Relaxed crystal structures

Hg3As2S6 (P-3), relaxed in r2SCAN+rVV10:
{"group": "P-3", "cell": {"a": 7.153, "c": 6.356}, "sites": [["Hg", "3e", 0.5, 0, 0], ["As", "2d", "1/3", "2/3", 0.4605], ["S", "6g", 0.2652, 0.3536, 0.2909]]}

HgAsO2 (P21/c), relaxed in r2SCAN+rVV10:
{"group": "P2_1/c", "cell": {"a": 6.799, "b": 4.423, "c": 11.144, "beta": 117.74}, "sites": [["Hg", "4e", 0.9662, -0.0174, 0.1034], ["As", "4e", 0.5466, 0.9673, 0.1663], ["O", "4e", 0.8391, -0.0355, 0.2489], ["O", "4e", 0.5044, 0.3593, 0.1937]]}

Hg3As4O8 (P21/c), relaxed in r2SCAN+rVV10:
{"group": "P2_1/c", "cell": {"a": 11.812, "b": 4.587, "c": 11.527, "beta": 117.5}, "sites": [["Hg", "4e", 0.0152, 0.4738, 0.3974], ["Hg", "2d", 0.5, 0, 0.5], ["As", "4e", 0.2478, 0.4662, 0.3186], ["As", "4e", 0.3321, 0.9808, 0.1855], ["O", "4e", 0.0833, 0.4352, 0.2534], ["O", "4e", 0.2487, 0.8456, 0.2746], ["O", "4e", 0.2691, 0.3392, 0.1822], ["O", "4e", 0.4845, 0.9949, 0.3213]]}

Hg3As4O8 (P21/c), relaxed in r2SCAN+rVV10:
{"group": "P2_1/c", "cell": {"a": 4.726, "b": 9.217, "c": 11.666, "beta": 91.84}, "sites": [["Hg", "4e", 0.4968, 0.362, 0.0196], ["Hg", "2a", 0, 0, 0], ["As", "4e", 0.4866, 0.0755, 0.2151], ["As", "4e", -0.008, 0.2903, 0.2768], ["O", "4e", 0.466, 0.1434, 0.0763], ["O", "4e", 0.8542, 0.1087, 0.2546], ["O", "4e", 0.3581, 0.2304, 0.2931], ["O", "4e", 0.9383, 0.3003, 0.4247]]}

Hg3As4O8 (P21/c), relaxed in r2SCAN+rVV10:
{"group": "P2_1/c", "cell": {"a": 4.687, "b": 11.618, "c": 9.325, "beta": 93.23}, "sites": [["Hg", "4e", 0.5007, 0.018, 0.3631], ["Hg", "2a", 0, 0, 0], ["As", "4e", 0.5182, 0.2128, 0.0766], ["As", "4e", 0.0458, 0.2748, 0.2917], ["O", "4e", 0.5026, 0.0745, 0.1461], ["O", "4e", 0.8891, 0.2501, 0.1121], ["O", "4e", 0.4005, 0.2954, 0.2261], ["O", "4e", 0.9685, 0.422, 0.302]]}

Hg4As6O11 (C2/c), relaxed in r2SCAN+rVV10:
{"group": "C2/c", "cell": {"a": 32.659, "b": 4.469, "c": 11.253, "beta": 102.31}, "sites": [["Hg", "8f", 0.1505, 0.2306, 0.689], ["Hg", "8f", 0.1618, 0.7374, 0.4212], ["As", "8f", 0.0719, 0.251, 0.4508], ["As", "8f", 0.0542, 0.7565, 0.2522], ["As", "8f", 0.2409, 0.7263, 0.6487], ["O", "4e", 0, 0.7374, 0.25], ["O", "8f", 0.0649, 0.1391, 0.2919], ["O", "8f", 0.0724, 0.6422, 0.408], ["O", "8f", 0.1264, 0.2148, 0.4946], ["O", "8f", 0.1857, 0.7199, 0.6161], ["O", "8f", 0.2485, 0.1146, 0.6927]]}

Hg4As6O11 (C2/c), relaxed in r2SCAN+rVV10:
{"group": "C2/c", "cell": {"a": 31.763, "b": 4.504, "c": 10.83, "beta": 97.91}, "sites": [["Hg", "8f", 0.1406, 0.1697, 0.7102], ["Hg", "8f", 0.166, 0.6811, 0.4336], ["As", "8f", 0.0603, -0.0263, 0.4947], ["As", "8f", 0.0548, 0.4692, 0.2873], ["As", "8f", 0.2451, 0.485, 0.6456], ["O", "4e", 0, 0.542, 0.25], ["O", "8f", 0.0551, 0.0892, 0.3319], ["O", "8f", 0.0613, 0.5892, 0.447], ["O", "8f", 0.1152, 0.0236, 0.5315], ["O", "8f", 0.19, 0.5319, 0.6138], ["O", "8f", 0.2467, 0.1009, 0.6924]]}

Hg3As4O8 (P2/c), relaxed in r2SCAN+rVV10:
{"group": "P2/c", "cell": {"a": 4.581, "b": 7.142, "c": 17.131, "beta": 96.66}, "sites": [["Hg", "2e", 0, 0.4329, 0.25], ["Hg", "4g", 0.1397, 1.0466, 0.3195], ["As", "4g", 0.6943, 0.6824, 0.3565], ["As", "4g", 0.2883, 0.7938, 0.4765], ["O", "4g", 0.7065, 0.4423, 0.3309], ["O", "4g", 0.3499, 1.0143, 0.4322], ["O", "4g", 0.0845, 0.7089, 0.3812], ["O", "4g", 0.6095, 0.6667, 0.4548]]}

Hg3As4O8 (P21/c), relaxed in r2SCAN+rVV10:
{"group": "P2_1/c", "cell": {"a": 12.18, "b": 4.465, "c": 10.788, "beta": 99.89}, "sites": [["Hg", "4e", 0.0311, 0.0647, 0.1148], ["Hg", "2d", 0.5, 0, 0.5], ["As", "4e", 0.2398, 0.2288, 0.3417], ["As", "4e", 0.2702, 0.7288, 0.5533], ["O", "4e", 0.0957, 0.1805, 0.3022], ["O", "4e", 0.2413, 0.6161, 0.3891], ["O", "4e", 0.2569, 0.1157, 0.5073], ["O", "4e", 0.4156, 0.6981, 0.5834]]}
